Relaxed point defects in C2TiBe2 (P-3m1)

Each is one defect in a periodic cell, named by the atoms that it adds and removes. Nearby atoms may have rearranged, and its site needn't be the most stable one. Unless it was free, the lattice is the bulk crystal's, which may come from another functional.

One interstitial H atom (Be28C28HTi14), relaxed in r2SCAN with the lattice free:
71
Lattice="6.1193 5.2994 0 0 0 10.0619 -4.5895 -13.2486 -10.0619" pbc="T T T"
Ti -1.534 -9.736 -8.824
C -0.002 -8.84 -7.505
C 1.532 -6.188 -7.426
Be -3.045 -10.596 -6.937
Be -1.534 -7.962 -6.944
Be -0.003 -8.84 -5.654
Be 3.056 -3.535 -5.653
Be 1.532 -6.188 -5.615
C -3.058 -10.605 -5.037
C -1.53 -7.956 -5.035
C 0.002 -5.305 -5.037
Be -1.531 -9.723 -4.415
Be -0.005 -7.076 -4.411
Be 1.53 -4.413 -4.411
Be 3.061 -1.772 -4.414
Be -3.06 -10.606 -3.12
Be -1.529 -7.957 -3.12
Be 0.005 -5.306 -3.12
Be 1.531 -2.653 -3.12
C -1.529 -9.722 -2.569
C 0.001 -7.073 -2.571
C -1.527 -4.422 -2.569
C 1.531 -4.421 -2.571
C 3.061 -1.772 -2.567
Ti -3.06 -8.839 -1.261
Ti 0.002 -8.842 -1.26
Ti -1.526 -6.189 -1.261
Ti -0.002 -3.536 -1.26
Ti 1.531 -0.886 -1.261
Ti 1.532 -6.188 -1.243
C -3.056 -10.604 -0.003
C -1.536 -7.959 -0.008
C 0 -5.303 -0.003
C 1.532 -2.646 -0.008
C 0.001 -0.007 -0.003
C 3.069 -0.01 -0.008
C 4.591 2.644 -0.01
Ti -0.08 -7.118 1.215
Ti -1.511 -4.42 1.237
Ti 1.532 -4.327 1.215
Ti -0.008 -1.758 1.237
Ti 3.061 -1.772 1.247
Ti 1.614 0.83 1.215
H 1.532 -6.188 1.522
C -1.527 -6.195 2.559
C 0.002 -3.534 2.557
C 3.055 -3.536 2.559
C 1.537 -0.884 2.559
C 3.066 1.759 2.557
Be -0.012 -5.298 3.125
Be 1.528 -2.647 3.118
Be 0.002 -0.021 3.125
Be 3.071 -0.006 3.118
Be 4.591 2.644 3.11
Be -1.528 -6.194 4.409
Be 0.002 -3.533 4.408
Be 1.537 -0.886 4.409
Be 3.066 1.758 4.408
C 1.531 -2.652 5.027
C 0.002 -0.005 5.025
C 3.064 -0.006 5.027
C 4.591 2.644 5.026
Be -1.525 -4.423 5.647
Be 0.001 -1.769 5.647
Be 1.539 0.875 5.651
Be 0.001 -0.002 6.942
Be 3.064 -0.006 6.942
Be 4.591 2.644 6.939
C 0.002 -1.771 7.493
C 1.533 0.878 7.491
Ti 3.066 1.763 8.802
